Relaxed structures: P-3m1 Ta2C(0001) on Fm-3m LiF(100)

7 cells of Ta2C(0001) on 8 of LiF(100), with [1-100] along [011]; the film is strained by +4.4% and +3.3% in the plane and −2.2% along its normal. The learned potential PET-MAD placed the film on the substrate, for up to three pairs of terminations. DFT then relaxed up to 6 Å on each side of the interface, with the rest of the substrate held and the rest of the film rigid, and the same atoms of each slab alone.

The interface (21 C, 72 F, 72 Li and 42 Ta atoms), relaxed in r2SCAN+rVV10:
207
Lattice="-5.6093 0 0 -2.8046 -11.2186 0 0 0 44.8" pbc="T T F"
F -7.007 -9.817 7.171
F -4.202 -9.817 7.171
F -7.007 -7.012 7.171
F -4.202 -7.012 7.171
F -4.202 -4.207 7.171
F -1.398 -4.207 7.171
F -4.202 -1.403 7.171
F -1.398 -1.403 7.171
Li -5.608 -8.416 7.253
Li -2.803 -8.416 7.253
Li -5.608 -5.611 7.253
Li -2.803 -5.611 7.253
Li -5.608 -2.807 7.253
Li -2.803 -2.807 7.253
Li -5.608 -0.002 7.253
Li -2.803 -0.002 7.253
Li -7.007 -9.815 9.187
Li -4.203 -9.815 9.187
F -5.607 -8.415 9.198
F -2.802 -8.415 9.198
Li -7.007 -7.01 9.187
Li -4.203 -7.01 9.187
F -5.607 -5.61 9.198
F -2.802 -5.61 9.198
Li -4.203 -4.205 9.187
Li -1.398 -4.205 9.187
F -5.607 -2.805 9.198
F -2.802 -2.805 9.198
Li -4.203 -1.401 9.187
Li -1.398 -1.401 9.187
F -5.607 -0.001 9.198
F -2.802 -0.001 9.198
F -7.012 -9.816 11.187
F -4.207 -9.816 11.187
Li -5.609 -8.414 11.187
Li -2.805 -8.414 11.187
F -7.012 -7.012 11.187
F -4.207 -7.012 11.187
Li -5.609 -5.609 11.187
Li -2.805 -5.609 11.187
F -4.207 -4.207 11.187
F -1.402 -4.207 11.187
Li -5.609 -2.805 11.187
Li -2.805 -2.805 11.187
F -4.207 -1.402 11.187
F -1.402 -1.402 11.187
Li -2.805 0 11.187
Li 0 0 11.187
Li -7.012 -9.816 13.17
Li -4.207 -9.816 13.17
F -5.609 -8.414 13.17
F -2.805 -8.414 13.17
Li -7.012 -7.012 13.17
Li -4.207 -7.012 13.17
F -5.609 -5.609 13.17
F -2.805 -5.609 13.17
Li -4.207 -4.207 13.17
Li -1.402 -4.207 13.17
F -5.609 -2.805 13.17
F -2.805 -2.805 13.17
Li -4.207 -1.402 13.17
Li -1.402 -1.402 13.17
F -2.805 0 13.17
F 0 0 13.17
F -7.012 -9.816 15.153
F -4.207 -9.816 15.153
Li -5.609 -8.414 15.153
Li -2.805 -8.414 15.153
F -7.012 -7.012 15.153
F -4.207 -7.012 15.153
Li -5.609 -5.609 15.153
Li -2.805 -5.609 15.153
F -4.207 -4.207 15.153
F -1.402 -4.207 15.153
Li -5.609 -2.805 15.153
Li -2.805 -2.805 15.153
F -4.207 -1.402 15.153
F -1.402 -1.402 15.153
Li -2.805 0 15.153
Li 0 0 15.153
Li -7.012 -9.816 17.136
Li -4.207 -9.816 17.136
F -5.609 -8.414 17.136
F -2.805 -8.414 17.136
Li -7.012 -7.012 17.136
Li -4.207 -7.012 17.136
F -5.609 -5.609 17.136
F -2.805 -5.609 17.136
Li -4.207 -4.207 17.136
Li -1.402 -4.207 17.136
F -5.609 -2.805 17.136
F -2.805 -2.805 17.136
Li -4.207 -1.402 17.136
Li -1.402 -1.402 17.136
F -2.805 0 17.136
F 0 0 17.136
F -7.011 -9.822 19.119
F -4.205 -9.829 19.103
Li -5.601 -8.414 19.114
Li -2.81 -8.414 19.11
F -7.011 -7.006 19.12
F -4.205 -6.999 19.104
Li -5.606 -5.601 19.131
Li -2.806 -5.599 19.128
F -4.206 -4.191 19.135
F -1.403 -4.205 19.148
Li -5.609 -2.807 19.142
Li -2.805 -2.803 19.142
F -4.207 -1.405 19.148
F -1.401 -1.419 19.134
Li -5.611 -0.01 19.127
Li -2.801 -0.008 19.131
Li -7.017 -9.798 21.079
Li -4.199 -9.824 21.069
F -5.557 -8.414 21.071
F -2.85 -8.415 21.062
Li -7.017 -7.032 21.08
Li -4.198 -7.005 21.07
F -5.57 -5.603 21.122
F -2.838 -5.592 21.121
Li -4.203 -4.185 21.13
Li -1.398 -1.425 21.126
F -2.764 -0.007 21.119
F -0.034 -0.018 21.119
Li -1.409 -4.242 21.169
F -5.612 -2.815 21.182
F -2.804 -2.796 21.182
Li -4.213 -1.368 21.17
F -7.016 -9.742 22.918
F -7.017 -7.089 22.919
Li -2.799 -11.183 23.14
Li -5.648 -11.084 23.123
Li -5.61 -8.415 23.078
Li -2.798 -8.415 23.105
Li -5.647 -5.746 23.121
Li -2.801 -5.645 23.142
F -4.178 -1.198 23.132
F -4.194 -9.858 23.221
F -4.194 -6.972 23.219
F -1.372 -4.418 23.151
Li -5.69 -2.93 23.183
Li -2.89 -2.676 23.184
F -4.177 -4.03 23.304
F -1.373 -1.582 23.312
Ta -4.17 -9.982 25.711
Ta -4.171 -6.84 25.711
Ta -4.17 -3.665 25.711
Ta -1.364 -1.936 25.708
Ta -6.965 -8.411 25.807
Ta -1.356 -5.158 25.755
Ta -4.161 -0.443 25.761
C -7.895 -10.031 26.921
C -2.287 -6.795 26.919
C -5.088 -5.215 26.93
C -2.29 -3.584 26.908
C -5.094 -2.025 26.911
C -2.283 -0.394 26.931
C -5.081 -8.414 26.955
Ta -6.019 -10.03 28.133
Ta -3.222 -8.416 28.132
Ta -6.02 -6.802 28.132
Ta -3.223 -5.211 28.12
Ta -6.029 -3.597 28.121
Ta -3.224 -2.018 28.121
Ta -0.418 -0.403 28.121
Ta -4.168 -10.01 30.572
Ta -6.973 -8.407 30.572
Ta -4.168 -6.805 30.572
Ta -1.363 -5.202 30.572
Ta -4.168 -3.599 30.572
Ta -1.363 -1.997 30.572
Ta -4.168 -0.394 30.572
C -7.907 -10.009 31.775
C -5.102 -8.407 31.775
C -2.297 -6.804 31.775
C -5.102 -5.201 31.775
C -2.297 -3.599 31.775
C -5.102 -1.996 31.775
C -2.297 -0.394 31.775
Ta -6.034 -10.009 32.979
Ta -3.229 -8.406 32.979
Ta -6.034 -6.804 32.979
Ta -3.229 -5.201 32.979
Ta -6.034 -3.598 32.979
Ta -3.229 -1.996 32.979
Ta -0.425 -0.393 32.979
Ta -4.163 -10.011 35.398
Ta -6.968 -8.408 35.398
Ta -4.163 -6.805 35.398
Ta -1.358 -5.203 35.398
Ta -4.163 -3.6 35.398
Ta -1.358 -1.997 35.398
Ta -4.163 -0.395 35.398
C -7.903 -10.009 36.567
C -5.099 -8.407 36.567
C -2.294 -6.804 36.567
C -5.099 -5.201 36.567
C -2.294 -3.599 36.567
C -5.099 -1.996 36.567
C -2.294 -0.394 36.567
Ta -6.032 -10.012 37.748
Ta -3.228 -8.409 37.748
Ta -6.032 -6.806 37.748
Ta -3.228 -5.204 37.748
Ta -6.032 -3.601 37.748
Ta -3.228 -1.998 37.748
Ta -0.423 -0.396 37.748

The strained slab of P-3m1 Ta2C(0001) alone (21 C and 42 Ta atoms), relaxed in r2SCAN+rVV10:
63
Lattice="-5.6093 0 0 -2.8046 -11.2186 0 0 0 25.6" pbc="T T F"
Ta -4.116 -10.016 6.794
Ta -6.92 -8.414 6.794
Ta -4.116 -6.811 6.794
Ta -1.311 -5.208 6.794
Ta -4.116 -3.606 6.794
Ta -1.311 -2.003 6.794
Ta -4.116 -0.4 6.794
C -7.858 -10.018 7.947
C -5.053 -8.416 7.947
C -2.249 -6.813 7.947
C -5.053 -5.21 7.947
C -2.249 -3.608 7.947
C -5.053 -2.005 7.947
C -2.249 -0.402 7.947
Ta -5.992 -10.022 9.161
Ta -3.188 -8.419 9.161
Ta -5.992 -6.816 9.161
Ta -3.188 -5.214 9.161
Ta -5.992 -3.611 9.161
Ta -3.188 -2.008 9.161
Ta -0.383 -0.406 9.161
Ta -4.128 -10.015 11.598
Ta -6.933 -8.412 11.598
Ta -4.128 -6.81 11.598
Ta -1.323 -5.207 11.598
Ta -4.128 -3.605 11.598
Ta -1.323 -2.002 11.598
Ta -4.128 -0.399 11.598
C -7.866 -10.015 12.801
C -5.062 -8.412 12.801
C -2.257 -6.809 12.801
C -5.062 -5.207 12.801
C -2.257 -3.604 12.801
C -5.062 -2.001 12.801
C -2.257 -0.399 12.801
Ta -5.994 -10.014 14.005
Ta -3.189 -8.412 14.005
Ta -5.994 -6.809 14.005
Ta -3.189 -5.207 14.005
Ta -5.994 -3.604 14.005
Ta -3.189 -2.001 14.005
Ta -0.385 -0.399 14.005
Ta -4.123 -10.016 16.424
Ta -6.927 -8.413 16.424
Ta -4.123 -6.811 16.424
Ta -1.318 -5.208 16.424
Ta -4.123 -3.605 16.424
Ta -1.318 -2.003 16.424
Ta -4.123 -0.4 16.424
C -7.863 -10.015 17.593
C -5.059 -8.412 17.593
C -2.254 -6.809 17.593
C -5.059 -5.207 17.593
C -2.254 -3.604 17.593
C -5.059 -2.001 17.593
C -2.254 -0.399 17.593
Ta -5.992 -10.017 18.774
Ta -3.188 -8.414 18.774
Ta -5.992 -6.812 18.774
Ta -3.188 -5.209 18.774
Ta -5.992 -3.606 18.774
Ta -3.188 -2.004 18.774
Ta -0.383 -0.401 18.774
